Computed properties of Zr3TaAl2C2 (P-3m1)

This crystal was derived from Hf3TaAl2C2 (P3m1; itself a constructed crystal) by rearranging the Hf and Ta atoms into a pattern of space group P-3m1, then replacing Hf by Zr.

We optimised the atoms and lattice with plane-wave r2SCAN in VASP, keeping the symmetry. For comparison we relaxed it with PBEsol (VASP) and the machine-learned potential PET-MAD-S 1.6.

Computing times, on virtual CPUs of a shared AMD EPYC server
Method | k-points | One run
r2SCAN (VASP) | 11×11×1 | not given
r2SCAN (GPAW) | 11×11×1 | 6.4 min on 8 CPUs
PBEsol (VASP) | 11×11×1 | not given
PET-MAD-S 1.6 | n/a | under 1 s on 1 CPU
One run is the wall time to compute the 16-atom cell from scratch, at fixed geometry with those k-points, plus any analysis of its bands, orbitals and charges, which differs between methods.

The formation energy's elemental references include diamond-cubic C. The density of states is a broadened average over interpolated bands, and can be 20% or more from the value at the Fermi level itself.

data_Zr3TaAl2C2
_symmetry_space_group_name_H-M 'P-3m1'
_symmetry_Int_Tables_number 164
_cell_length_a 3.261
_cell_length_b 3.261
_cell_length_c 28.737
_cell_angle_alpha 90
_cell_angle_beta 90
_cell_angle_gamma 120
loop_
_atom_site_label
_atom_site_fract_x
_atom_site_fract_y
_atom_site_fract_z
C1 0 0 0
C2 0 0 0.5
C3 0 0 0.2558
Al1 0.3333 0.6667 0.128
Al2 0.6667 0.3333 0.3829
Zr1 0.6667 0.3333 0.2116
Zr2 0.3333 0.6667 0.3011
Zr3 0.6667 0.3333 0.0446
Ta1 0.3333 0.6667 0.4591

At 0 K, PET-MAD-S 1.6 finds no imaginary vibration in a supercell of 64 atoms.

Formation energy (eV/atom): r2SCAN gives −0.714, PBEsol gives −0.660, PET-MAD-S 1.6 gives −0.708
Volume per atom (Å³): r2SCAN gives 16.54, PBEsol gives 16.23, PET-MAD-S 1.6 gives 16.56
Bulk modulus (GPa): PET-MAD-S 1.6 gives 133
Density of states within 0.4 eV of E_F (states/eV per atom): r2SCAN gives 0.36, PBEsol gives 0.42

It has no band gap in r2SCAN, and the states at the Fermi level are mainly Zr d and Ta d.